Relaxed point defects in Mg2TeO5 (C2/c)

Each is one defect in a periodic cell, named by the atoms that it adds and removes. Nearby atoms may have rearranged, and its site needn't be the most stable one. Unless it was free, the lattice is the bulk crystal's, which may come from another functional.

One Mg vacancy (Mg23O60Te12, charge -2), loosely relaxed in r2SCAN:
95
Lattice="-10.3604 0 -0.0092 -2.4435 7.7293 -6.6451 -2.4435 -7.7293 -6.6451" pbc="T T T"
O -13.783 0.678 -12.411
Mg -9.306 -0.081 -11.726
O -5.596 -0.957 -11.622
O -10.704 1.622 -11.631
Mg -12.232 -0.037 -11.534
O -12.877 -1.839 -10.936
O -7.721 0.723 -10.919
O -5.35 -3.497 -10.275
O -10.486 -0.958 -10.259
O -5.378 1.59 -10.225
Te -11.447 -2.576 -9.961
Te -6.272 -0.011 -9.968
Te -11.43 2.58 -9.972
O -7.205 -1.656 -9.661
O -7.152 3.528 -9.673
O -12.302 0.901 -9.65
O -9.993 -3.323 -9.021
O -4.829 -0.748 -8.998
O -9.975 1.858 -9.008
O -4.799 4.479 -9.016
Mg -5.453 2.673 -8.487
Mg -5.524 -2.497 -8.402
Mg -10.69 0.085 -8.424
Mg -10.666 5.246 -8.402
Mg -10.683 -5.091 -8.344
O -6.925 -4.218 -8.304
O -12.129 -1.632 -8.325
O -6.983 0.91 -8.285
O -12.096 3.51 -8.278
Mg -3.197 -5.046 -8.187
Mg -8.404 -2.502 -8.194
Mg -3.212 0.068 -8.234
Mg -8.361 2.663 -8.233
Mg -3.17 5.233 -8.204
O -9.032 -5.863 -7.601
O -3.938 -3.275 -7.601
O -9.099 -0.731 -7.574
O -3.885 1.849 -7.608
O -9.064 4.43 -7.595
O -11.944 -4.183 -7.085
O -6.688 -6.813 -6.957
O -11.908 6.059 -6.966
O -6.714 -1.643 -6.924
O -11.867 0.943 -6.927
O -6.685 3.511 -6.946
Te -12.801 2.579 -6.657
Te -7.61 5.153 -6.652
Te -2.443 -7.695 -6.63
Te -7.585 -5.164 -6.624
Te -2.461 -2.614 -6.628
Te -7.635 0.002 -6.639
O -3.518 -6.158 -6.49
O -3.35 -0.922 -6.359
O -3.385 4.203 -6.352
O -8.536 6.793 -6.35
O -8.508 -3.515 -6.334
O -8.551 1.653 -6.347
O -6.118 -4.455 -5.686
O -11.358 -1.871 -5.709
O -6.179 0.727 -5.692
O -11.367 3.302 -5.68
O -6.163 5.876 -5.694
Mg -6.843 -2.682 -5.06
Mg -12.045 -0.102 -5.11
Mg -6.872 2.5 -5.088
Mg -12.044 5.099 -5.11
O -3.238 -3.412 -5.003
O -8.301 -0.923 -4.981
O -3.148 1.651 -4.997
O -8.295 4.226 -4.993
Mg -4.358 -5.249 -4.907
Mg -9.783 -2.705 -4.888
Mg -4.568 -0.074 -4.896
Mg -9.759 2.495 -4.892
Mg -4.562 5.08 -4.886
O -10.442 0.711 -4.302
O -5.274 3.31 -4.271
O -10.394 -4.439 -4.242
O -5.297 -1.801 -4.22
O -7.999 -3.508 -3.578
O -2.897 -0.894 -3.614
O -8.071 1.652 -3.618
Te -3.806 -2.552 -3.335
Te -8.994 0.007 -3.324
Te -3.815 2.586 -3.332
O -9.897 -1.647 -3.054
O -9.947 3.519 -3.094
O -4.742 0.952 -3.041
O -7.537 -0.705 -2.366
O -2.35 1.872 -2.409
O -4.491 -1.629 -1.654
Mg -2.993 0.104 -1.734
O -9.679 0.938 -1.705
Mg -5.918 0.085 -1.563
O -1.423 -0.759 -0.965

One Mg vacancy (Mg23O60Te12, charge -1, atomic moments summing to 0.9 μB), loosely relaxed in r2SCAN:
95
Lattice="-10.3604 0 -0.0092 -2.4435 7.7293 -6.6451 -2.4435 -7.7293 -6.6451" pbc="T T T"
O -13.781 0.672 -12.398
Mg -9.299 -0.083 -11.728
O -5.584 -0.938 -11.633
O -10.712 1.623 -11.627
Mg -12.191 -0.049 -11.511
O -12.874 -1.833 -10.934
O -7.708 0.733 -10.933
O -5.351 -3.497 -10.272
O -10.482 -0.956 -10.253
O -5.362 1.595 -10.243
Te -11.443 -2.577 -9.961
Te -6.277 -0.004 -9.962
Te -11.41 2.569 -9.964
O -7.202 -1.65 -9.674
O -7.151 3.518 -9.673
O -12.304 0.905 -9.649
O -9.997 -3.324 -9.012
O -4.826 -0.743 -9.012
O -9.966 1.849 -9.002
O -4.808 4.476 -9.024
Mg -5.457 2.677 -8.475
Mg -10.674 -5.093 -8.352
Mg -5.523 -2.495 -8.401
Mg -10.686 0.076 -8.41
Mg -10.655 5.234 -8.413
O -6.932 -4.218 -8.307
O -12.133 -1.638 -8.324
O -6.978 0.913 -8.29
O -12.097 3.515 -8.291
Mg -3.198 -5.026 -8.228
Mg -8.403 -2.503 -8.198
Mg -3.212 0.068 -8.225
Mg -8.358 2.661 -8.218
Mg -3.191 5.222 -8.228
O -9.041 -5.875 -7.589
O -3.94 -3.277 -7.603
O -9.094 -0.734 -7.572
O -3.883 1.859 -7.609
O -9.061 4.43 -7.594
O -11.953 -4.196 -7.085
O -6.683 -6.809 -6.953
O -6.712 -1.644 -6.93
O -11.865 0.945 -6.925
O -6.686 3.512 -6.944
O -11.876 6.098 -6.936
Te -12.8 2.579 -6.657
Te -2.469 -7.706 -6.643
Te -7.587 -5.162 -6.631
Te -2.47 -2.611 -6.63
Te -7.634 -0.002 -6.637
Te -7.61 5.155 -6.646
O -3.476 -6.124 -6.47
O -3.356 -0.921 -6.361
O -3.36 4.23 -6.364
O -8.515 -3.519 -6.336
O -8.549 1.648 -6.343
O -8.535 6.798 -6.348
O -6.126 -4.453 -5.687
O -11.364 -1.878 -5.709
O -6.18 0.725 -5.693
O -11.36 3.308 -5.692
O -6.156 5.88 -5.702
Mg -6.847 -2.678 -5.074
Mg -12.045 -0.103 -5.109
Mg -6.872 2.497 -5.085
Mg -12.037 5.085 -5.075
O -3.245 -3.415 -5.008
O -8.304 -0.929 -4.976
O -3.142 1.66 -4.995
O -8.291 4.227 -4.988
Mg -4.39 -5.221 -4.895
Mg -9.783 -2.702 -4.902
Mg -4.572 -0.076 -4.898
Mg -9.759 2.49 -4.896
Mg -4.564 5.075 -4.892
O -10.445 0.708 -4.285
O -5.271 3.309 -4.277
O -10.399 -4.452 -4.241
O -5.306 -1.805 -4.218
O -8.014 -3.514 -3.588
O -2.9 -0.899 -3.619
O -8.076 1.645 -3.608
Te -3.815 -2.552 -3.34
Te -8.992 -0.003 -3.323
Te -3.818 2.584 -3.33
O -9.951 3.521 -3.103
O -9.901 -1.657 -3.04
O -4.744 0.95 -3.043
O -7.544 -0.711 -2.356
O -2.355 1.868 -2.399
Mg -3.028 0.097 -1.76
O -4.493 -1.632 -1.656
O -9.679 0.927 -1.679
Mg -5.922 0.081 -1.566
O -1.44 -0.746 -0.963

One Te vacancy (Mg24O60Te11, charge -6), loosely relaxed in r2SCAN:
95
Lattice="-10.3604 0 -0.0092 -2.4435 7.7293 -6.6451 -2.4435 -7.7293 -6.6451" pbc="T T T"
Mg -12.987 -0.583 -12.673
Mg -9.533 -0.072 -11.642
O -10.646 1.736 -11.637
O -5.504 -1.063 -11.441
O -12.866 -1.794 -10.988
O -7.74 0.661 -10.933
O -5.329 1.583 -10.284
O -5.141 -3.585 -10.16
O -10.4 -1.053 -10.087
Te -11.498 -2.595 -9.96
Te -6.232 -0.101 -10.032
Te -11.491 2.526 -10.035
O -12.325 0.916 -9.598
O -7.117 3.503 -9.649
O -7.204 -1.661 -9.543
O -9.968 1.841 -9.099
O -10.134 -3.456 -8.958
O -4.728 4.436 -9.043
O -4.848 -0.688 -8.878
Mg -5.445 2.654 -8.473
Mg -5.555 -2.485 -8.422
Mg -10.687 0.084 -8.431
Mg -10.665 5.207 -8.444
O -6.863 -4.174 -8.287
Mg -8.517 -2.53 -8.306
O -12.187 -1.634 -8.3
O -6.97 0.923 -8.326
Mg -8.358 2.587 -8.269
O -12.058 3.428 -8.331
Mg -3.173 -5.043 -8.19
Mg -3.195 0.067 -8.24
Mg -3.049 5.544 -7.957
O -8.815 -5.836 -7.807
Mg -10.692 -5.4 -7.815
O -3.944 -3.22 -7.594
O -9.096 -0.751 -7.564
O -3.867 1.836 -7.599
O -9.072 4.325 -7.638
O -4.432 6.495 -7.156
O -11.966 -4.144 -6.946
O -6.677 -1.633 -6.864
O -11.851 0.88 -6.947
O -6.64 3.52 -6.902
O -11.649 5.844 -6.915
O -6.642 -6.765 -6.843
Te -12.736 2.547 -6.69
Te -7.675 5.111 -6.657
Te -7.571 -5.11 -6.645
Te -2.511 -2.547 -6.61
Te -7.621 0.001 -6.648
O -8.604 6.765 -6.456
O -3.601 -5.846 -6.386
O -8.605 -3.517 -6.397
O -3.394 -0.879 -6.353
O -8.565 1.636 -6.433
O -3.282 4.143 -6.353
O -10.813 -6.495 -6.15
O -6.176 -4.324 -5.661
O -11.379 -1.837 -5.702
O -6.148 0.755 -5.733
O -11.303 3.221 -5.705
Mg -4.555 5.403 -5.495
O -6.43 5.84 -5.495
Mg -12.202 -5.552 -5.35
Mg -12.05 -0.067 -5.061
Mg -12.075 5.044 -5.11
O -3.19 -3.426 -4.969
Mg -6.887 -2.584 -5.029
O -8.275 -0.92 -4.971
O -3.06 1.635 -5
Mg -6.732 2.532 -4.995
O -8.381 4.177 -5.012
Mg -4.583 -5.208 -4.856
Mg -4.558 -0.083 -4.868
Mg -9.692 2.486 -4.877
Mg -9.801 -2.655 -4.828
O -10.398 0.688 -4.425
O -10.517 -4.436 -4.258
O -5.115 3.456 -4.34
O -5.277 -1.839 -4.199
O -8.043 1.663 -3.751
O -2.918 -0.916 -3.701
O -8.127 -3.502 -3.65
Te -3.754 -2.524 -3.265
Te -9.016 0.101 -3.266
Te -3.752 2.595 -3.337
O -4.845 1.051 -3.211
O -10.106 3.586 -3.14
O -9.918 -1.584 -3.018
O -7.51 -0.659 -2.362
O -2.379 1.795 -2.314
O -9.748 1.063 -1.86
O -4.599 -1.734 -1.663
Mg -5.714 0.074 -1.657
Mg -2.261 0.582 -0.636

One interstitial Mg atom (Mg25O60Te12, charge +2), loosely relaxed in r2SCAN:
97
Lattice="-10.3604 0 -0.0092 -2.4435 7.7293 -6.6451 -2.4435 -7.7293 -6.6451" pbc="T T T"
O -13.761 0.706 -12.406
Mg -9.296 -0.116 -11.742
O -10.817 1.696 -11.684
O -5.544 -0.932 -11.625
Mg -12.187 -0.092 -11.559
O -12.896 -1.85 -10.918
O -7.703 0.687 -10.926
O -10.54 -0.918 -10.273
O -5.336 1.643 -10.266
Te -11.445 -2.582 -9.986
Te -6.244 -0.018 -9.979
Te -11.468 2.625 -10.03
O -12.436 1.02 -9.777
O -7.159 -1.668 -9.689
O -7.21 3.494 -9.7
O -9.989 -3.303 -9.055
O -10.026 1.895 -9.074
O -4.799 -0.73 -9.017
O -4.797 4.429 -8.986
Mg -10.662 -5.086 -8.443
Mg -5.492 -2.511 -8.428
Mg -10.629 0.102 -8.446
Mg -5.507 2.612 -8.382
Mg -10.71 5.203 -8.407
O -6.883 -4.275 -8.333
Mg -8.366 -2.514 -8.29
O -12.117 -1.642 -8.309
Mg -3.192 0.098 -8.268
O -6.957 0.918 -8.332
O -12.172 3.536 -8.344
Mg -3.208 -5.084 -8.226
Mg -8.421 2.638 -8.208
Mg -3.226 5.22 -7.896
O -9.043 -5.893 -7.665
O -3.918 -3.324 -7.552
O -9.082 -0.773 -7.593
O -3.893 1.84 -7.596
O -9.082 4.429 -7.631
O -11.865 -4.2 -6.955
O -11.872 0.925 -7.022
O -6.726 3.497 -6.961
O -6.69 -6.841 -6.937
O -6.675 -1.636 -6.947
O -11.924 6.053 -6.947
Te -7.589 -5.193 -6.702
Te -12.807 -2.576 -6.697
Te -7.624 -0.007 -6.674
Te -12.796 2.553 -6.671
Te -7.657 5.125 -6.626
Te -2.443 7.728 -6.643
O -8.476 -3.533 -6.484
O -8.578 1.616 -6.388
O -8.555 6.779 -6.371
O -3.332 -6.071 -6.347
O -3.322 -0.929 -6.345
O -3.387 4.156 -6.268
O -6.159 -4.471 -5.711
O -11.324 -1.87 -5.665
O -6.189 0.736 -5.727
O -11.34 3.283 -5.747
O -6.188 5.83 -5.697
Mg -9.52 -2.616 -5.184
Mg -12.062 -0.016 -5.197
Mg -12.039 -5.304 -5.141
Mg -6.796 -2.686 -5.147
Mg -6.873 2.481 -5.081
Mg -12.041 5.038 -5.057
O -8.309 -0.945 -5.001
Mg -4.592 -0.054 -4.967
O -3.1 1.601 -5.014
O -8.333 4.198 -4.997
Mg -4.574 -5.293 -4.903
O -3.001 -3.459 -4.909
Mg -9.757 2.476 -4.899
Mg -4.598 5.03 -4.844
O -10.513 -4.258 -4.321
O -5.267 -1.817 -4.293
O -10.473 0.695 -4.314
O -5.256 3.24 -4.256
Mg -11.646 -2.604 -3.853
O -8.099 -3.474 -3.695
O -2.755 -1.083 -3.593
O -8.105 1.614 -3.639
O -2.868 4.182 -3.608
Te -3.925 -2.577 -3.264
Te -9.038 -0.018 -3.348
Te -3.779 2.532 -3.336
O -10.035 -1.684 -3.075
O -4.665 0.849 -3.061
O -9.927 3.509 -3.039
O -7.616 -0.764 -2.388
O -2.325 1.806 -2.403
Mg -3.047 0.075 -1.76
O -4.517 -1.646 -1.666
O -9.716 0.901 -1.693
Mg -5.976 0.049 -1.611
O -1.483 -0.721 -0.899

One interstitial Mg atom (Mg25O60Te12, charge +1, atomic moments summing to 0.9 μB), loosely relaxed in r2SCAN:
97
Lattice="-10.3604 0 -0.0092 -2.4435 7.7293 -6.6451 -2.4435 -7.7293 -6.6451" pbc="T T T"
O -13.763 0.707 -12.408
Mg -9.305 -0.105 -11.734
O -10.814 1.696 -11.673
O -5.535 -0.942 -11.627
Mg -12.199 -0.088 -11.54
O -12.9 -1.852 -10.91
O -7.69 0.673 -10.941
O -10.541 -0.915 -10.263
O -5.313 1.625 -10.279
Te -11.441 -2.582 -9.986
Te -6.235 -0.017 -9.98
Te -11.473 2.622 -10.017
O -12.435 1.01 -9.76
O -7.15 -1.668 -9.687
O -7.268 3.371 -9.697
O -9.973 -3.304 -9.07
O -10.035 1.885 -9.062
O -4.79 -0.74 -9.023
O -4.702 4.397 -8.951
Mg -10.649 -5.087 -8.464
Mg -5.487 -2.514 -8.429
Mg -10.641 0.096 -8.437
Mg -5.498 2.644 -8.414
Mg -10.704 5.204 -8.411
O -6.895 -4.264 -8.333
Mg -8.363 -2.506 -8.283
O -12.103 -1.649 -8.313
O -6.941 0.904 -8.33
O -12.15 3.529 -8.329
Mg -3.193 -5.092 -8.24
Mg -3.197 0.084 -8.243
Mg -8.424 2.641 -8.207
Mg -3.22 5.207 -7.905
O -9.046 -5.889 -7.657
O -3.9 -3.329 -7.604
O -9.075 -0.759 -7.603
O -3.897 1.834 -7.587
O -9.084 4.44 -7.619
O -11.833 -4.223 -7.012
O -6.683 -1.644 -6.961
O -11.875 0.919 -7.007
O -6.723 3.52 -6.959
O -11.915 6.052 -6.951
O -6.689 -6.831 -6.933
Te -7.59 -5.188 -6.697
Te -12.798 -2.608 -6.701
Te -7.613 -0.007 -6.679
Te -12.799 2.551 -6.665
Te -7.656 5.15 -6.62
Te -2.443 7.723 -6.647
O -8.484 -3.528 -6.469
O -3.333 -6.077 -6.359
O -3.325 -0.953 -6.362
O -8.562 1.621 -6.389
O -3.37 4.161 -6.255
O -8.575 6.794 -6.328
O -6.154 -4.464 -5.719
O -11.313 -1.878 -5.675
O -6.175 0.735 -5.734
O -11.338 3.276 -5.739
O -6.196 5.836 -5.656
Mg -12.038 -5.285 -5.168
Mg -6.817 -2.685 -5.158
Mg -12.069 -0.029 -5.181
Mg -9.532 -2.627 -5.142
Mg -6.863 2.486 -5.101
Mg -12.04 5.035 -5.06
O -2.955 -3.516 -5.004
O -8.315 -0.943 -5.01
O -3.105 1.609 -5.01
O -8.336 4.202 -4.997
Mg -4.566 -5.288 -4.895
Mg -4.576 -0.071 -4.946
Mg -9.746 2.48 -4.908
Mg -4.594 5.037 -4.844
O -10.508 -4.268 -4.317
O -5.382 -1.749 -4.284
O -10.465 0.706 -4.323
O -5.258 3.25 -4.259
Mg -11.715 -2.572 -3.85
O -8.101 -3.478 -3.687
O -2.734 -1.003 -3.619
O -8.094 1.611 -3.647
O -2.873 4.185 -3.609
Te -9.038 -0.019 -3.356
Te -3.786 2.537 -3.335
Te -4.015 -2.581 -3.246
O -10.034 -1.683 -3.092
O -4.684 0.873 -3.052
O -9.918 3.504 -3.058
O -7.624 -0.755 -2.378
O -2.334 1.817 -2.394
Mg -3.043 0.058 -1.79
O -9.717 0.899 -1.702
O -4.553 -1.572 -1.586
Mg -5.977 0.05 -1.594
O -1.479 -0.727 -0.898

One interstitial Te atom (Mg24O60Te13, charge +6), loosely relaxed in r2SCAN:
97
Lattice="-10.3604 0 -0.0092 -2.4435 7.7293 -6.6451 -2.4435 -7.7293 -6.6451" pbc="T T T"
O -13.75 0.722 -12.428
O -5.533 -0.925 -11.654
Mg -9.239 -0.159 -11.689
O -10.833 1.757 -11.668
Mg -12.187 -0.112 -11.594
O -12.885 -1.849 -10.908
O -7.67 0.715 -10.93
O -10.543 -0.883 -10.26
O -5.302 1.689 -10.293
O -5.312 -3.546 -10.233
Te -11.42 -2.572 -10.006
Te -6.187 0.013 -10.029
Te -11.4 2.548 -9.952
O -12.478 1.055 -9.815
O -7.23 3.536 -9.773
O -7.114 -1.624 -9.714
O -9.959 -3.256 -9.066
O -9.934 1.877 -9.079
O -4.76 -0.695 -9.041
O -4.802 4.435 -8.971
Mg -5.461 -2.477 -8.497
Mg -10.614 -5.003 -8.439
Mg -8.332 -2.464 -8.391
Mg -10.565 0.062 -8.402
O -6.895 0.96 -8.366
Mg -5.44 2.608 -8.386
O -12.079 3.555 -8.398
Mg -3.211 -5.084 -8.283
O -6.951 -4.232 -8.28
O -12.094 -1.645 -8.288
Mg -3.153 0.099 -8.275
Mg -8.327 2.653 -8.209
Mg -10.656 5.222 -8.155
Mg -3.326 5.198 -7.799
O -9.044 -5.876 -7.606
O -3.947 -3.339 -7.552
O -9.022 -0.775 -7.567
O -3.831 1.841 -7.599
O -9.016 4.406 -7.639
O -6.635 -1.647 -7.009
O -11.805 0.934 -7.018
O -6.678 3.496 -6.984
O -11.963 6.056 -6.964
O -6.663 -6.87 -6.891
O -11.793 -4.159 -6.929
Te -12.831 -2.612 -6.753
Te -7.522 0.027 -6.786
Te -7.544 -5.252 -6.708
Te -2.445 -7.717 -6.633
Te -12.757 2.538 -6.644
Te -7.614 5.119 -6.613
O -8.654 -3.414 -6.471
O -3.314 -6.042 -6.378
O -8.496 1.6 -6.38
O -8.552 6.757 -6.381
O -3.169 -0.936 -6.285
O -3.36 4.122 -6.232
O -11.298 3.319 -5.78
O -6.194 -4.447 -5.716
O -6.147 0.68 -5.718
O -6.146 5.827 -5.7
O -11.073 -1.854 -5.619
Mg -6.498 -2.607 -5.278
Mg -12.056 -5.295 -5.176
Mg -11.995 0.044 -5.162
Mg -6.808 2.478 -5.12
Te -9.408 -2.576 -4.985
O -8.245 -1.034 -4.998
O -3.049 1.6 -4.992
Mg -9.703 2.534 -4.955
O -8.304 4.197 -5.002
Mg -12.034 5.04 -5.028
Mg -4.564 -5.289 -4.926
O -2.915 -3.396 -4.93
Mg -4.505 0.007 -4.921
Mg -4.586 5.024 -4.823
O -10.443 -4.137 -4.368
O -5.211 -1.713 -4.262
O -10.359 0.715 -4.319
O -5.242 3.245 -4.238
O -8.069 -3.446 -3.847
Mg -11.758 -2.539 -3.818
O -2.726 -1.06 -3.575
O -7.968 1.641 -3.609
O -9.984 -1.743 -3.257
Te -8.958 0.107 -3.276
Te -3.782 2.542 -3.316
Te -3.942 -2.544 -3.222
O -4.663 0.87 -3.025
O -9.872 3.502 -3.034
O -7.629 -0.8 -2.362
O -2.344 1.826 -2.373
Mg -3.039 0.093 -1.744
O -9.681 0.939 -1.694
O -4.492 -1.619 -1.643
Mg -5.959 0.036 -1.599
O -1.429 -0.685 -0.983

One interstitial Te atom (Mg24O60Te13, charge +4), loosely relaxed in r2SCAN:
97
Lattice="-10.3604 0 -0.0092 -2.4435 7.7293 -6.6451 -2.4435 -7.7293 -6.6451" pbc="T T T"
O -13.669 0.776 -12.45
Mg -9.241 -0.085 -11.692
O -10.683 1.684 -11.683
O -5.451 -0.874 -11.641
Mg -12.155 -0.048 -11.562
O -7.623 0.729 -10.953
O -12.895 -1.81 -10.888
O -5.268 1.69 -10.262
O -10.455 -1.013 -10.169
Te -6.167 0.034 -10.01
Te -11.374 2.667 -10.035
Te -11.508 -2.559 -9.933
O -7.059 -1.632 -9.775
O -12.319 1.016 -9.767
O -12.295 -4.23 -9.603
O -7.112 3.514 -9.609
Mg -8.191 -3.035 -9.281
O -9.958 1.871 -9.07
O -4.686 4.512 -9.084
O -4.758 -0.707 -9.041
O -9.996 -3.294 -8.718
Mg -10.675 -5.263 -8.462
Mg -10.673 0.185 -8.464
Mg -5.506 -2.448 -8.41
Mg -5.472 2.708 -8.403
Mg -10.629 5.236 -8.398
Mg -3.227 -5.137 -8.272
O -6.806 -4.27 -8.333
Mg -3.209 0.183 -8.279
O -6.94 0.89 -8.349
O -12.108 3.555 -8.342
O -12.102 -1.645 -8.237
Mg -8.4 2.68 -8.217
Mg -3.129 5.291 -7.948
O -8.956 -5.825 -7.644
O -3.938 -3.384 -7.625
O -9.098 -0.892 -7.638
O -3.871 1.924 -7.641
O -9.054 4.436 -7.5
O -6.584 -6.882 -6.955
O -11.908 0.914 -6.985
O -6.598 -1.598 -6.89
O -6.671 3.525 -6.887
O -11.831 6.101 -6.932
O -11.744 -3.97 -6.829
Te -12.718 -7.686 -6.666
Te -7.434 -5.256 -6.688
Te -9.874 -2.526 -6.717
Te -7.529 0.003 -6.676
Te -12.758 2.597 -6.724
Te -2.675 -2.508 -6.622
Te -7.602 5.157 -6.575
O -8.589 1.555 -6.471
O -3.22 -5.995 -6.366
O -8.3 -3.549 -6.383
O -3.57 -0.89 -6.432
O -3.319 4.217 -6.323
O -8.494 6.815 -6.312
O -6.076 -4.436 -5.712
O -6.153 0.802 -5.714
O -11.318 3.267 -5.723
O -11.618 -1.673 -5.603
O -6.147 5.86 -5.625
Mg -11.978 -5.293 -5.103
O -8.331 -0.94 -5.074
O -3.171 1.681 -5.053
Mg -6.803 2.514 -5.07
Mg -11.983 5.058 -5.101
Mg -6.883 -2.66 -5.045
Mg -12.129 0.148 -5.05
Mg -4.437 5.151 -5.014
Mg -4.496 -5.231 -4.876
O -3.113 -3.449 -4.939
Mg -4.645 -0.069 -4.902
Mg -9.701 2.449 -4.942
O -8.246 4.223 -4.849
O -10.412 -4.312 -4.359
O -10.441 0.713 -4.304
O -5.29 -1.828 -4.221
O -5.281 3.443 -4.137
Mg -11.339 -2.626 -3.911
O -8.074 1.62 -3.686
O -2.846 -0.969 -3.604
O -2.821 4.195 -3.634
O -7.927 -3.498 -3.545
Te -8.996 -0.052 -3.402
Te -3.722 2.551 -3.37
Te -3.884 -2.535 -3.245
O -4.714 0.956 -3.081
O -9.983 -1.623 -2.95
O -2.285 1.759 -2.484
O -7.543 -0.729 -2.433
Mg -2.985 0.054 -1.761
O -9.651 0.933 -1.716
O -4.459 -1.636 -1.612
Mg -5.933 0.062 -1.602
O -1.421 -0.681 -0.864

One interstitial Te atom (Mg24O60Te13, charge +5, atomic moments summing to 0.9 μB), loosely relaxed in r2SCAN:
97
Lattice="-10.3604 0 -0.0092 -2.4435 7.7293 -6.6451 -2.4435 -7.7293 -6.6451" pbc="T T T"
O -13.664 0.789 -12.448
Mg -9.235 -0.088 -11.7
O -10.693 1.694 -11.688
O -5.448 -0.864 -11.631
Mg -12.156 -0.04 -11.573
O -7.62 0.734 -10.965
O -12.913 -1.797 -10.884
O -10.458 -1.023 -10.16
O -5.273 1.686 -10.237
Te -11.523 -2.559 -9.963
Te -6.178 0.032 -10.003
Te -11.374 2.68 -10.032
O -7.074 -1.63 -9.777
O -12.326 1.025 -9.775
O -12.278 -4.232 -9.587
O -7.105 3.519 -9.636
Mg -8.192 -3.042 -9.289
O -9.961 1.865 -9.083
O -4.686 4.511 -9.078
O -4.774 -0.71 -9.015
O -9.989 -3.296 -8.678
Mg -10.665 -5.293 -8.496
Mg -10.693 0.193 -8.464
Mg -5.518 -2.46 -8.415
O -6.992 0.862 -8.352
Mg -5.471 2.715 -8.397
Mg -10.632 5.243 -8.382
Mg -3.23 -5.171 -8.302
O -6.827 -4.267 -8.323
Mg -3.222 0.211 -8.299
O -12.111 3.555 -8.34
O -12.092 -1.67 -8.226
Mg -8.402 2.673 -8.231
Mg -3.131 5.304 -7.934
O -8.965 -5.82 -7.643
O -3.928 -3.408 -7.631
O -9.203 -0.966 -7.582
O -3.877 1.931 -7.629
O -9.051 4.432 -7.504
O -6.584 -6.868 -6.952
O -11.912 0.918 -6.99
O -6.617 -1.611 -6.892
O -6.685 3.513 -6.894
O -11.83 6.111 -6.921
O -11.648 -3.935 -6.824
Te -9.954 -2.581 -6.776
Te -12.712 -7.675 -6.659
Te -7.453 -5.254 -6.686
Te -7.531 -0.01 -6.656
Te -12.759 2.604 -6.722
Te -2.688 -2.512 -6.637
Te -7.601 5.156 -6.584
O -8.617 1.523 -6.488
O -3.191 -5.958 -6.366
O -8.367 -3.511 -6.36
O -3.507 -0.877 -6.405
O -3.317 4.222 -6.313
O -8.489 6.815 -6.313
O -6.118 -4.397 -5.715
O -11.487 -1.685 -5.658
O -6.147 0.8 -5.726
O -11.321 3.267 -5.714
O -6.15 5.853 -5.63
O -8.32 -0.94 -5.059
Mg -12.108 0.16 -5.067
O -3.174 1.679 -5.053
Mg -6.791 2.511 -5.074
Mg -11.995 5.061 -5.102
Mg -11.969 -5.31 -5.047
O -3.043 -3.44 -4.955
Mg -6.905 -2.631 -5.012
Mg -9.702 2.437 -4.956
Mg -4.442 5.155 -5.014
Mg -4.514 -5.227 -4.892
Mg -4.633 -0.051 -4.901
O -8.248 4.219 -4.847
O -10.404 -4.292 -4.366
O -5.256 -1.826 -4.251
O -10.438 0.713 -4.296
O -5.284 3.437 -4.135
Mg -11.332 -2.611 -3.894
O -8.07 1.615 -3.703
O -2.783 -0.996 -3.636
O -2.827 4.193 -3.621
O -7.921 -3.493 -3.526
Te -8.993 -0.058 -3.4
Te -3.726 2.546 -3.37
Te -3.871 -2.53 -3.247
O -4.706 0.942 -3.077
O -9.978 -1.62 -2.932
O -2.294 1.751 -2.489
O -7.538 -0.726 -2.43
Mg -2.984 0.053 -1.761
O -9.646 0.939 -1.717
O -4.448 -1.627 -1.623
Mg -5.931 0.06 -1.603
O -1.421 -0.662 -0.85
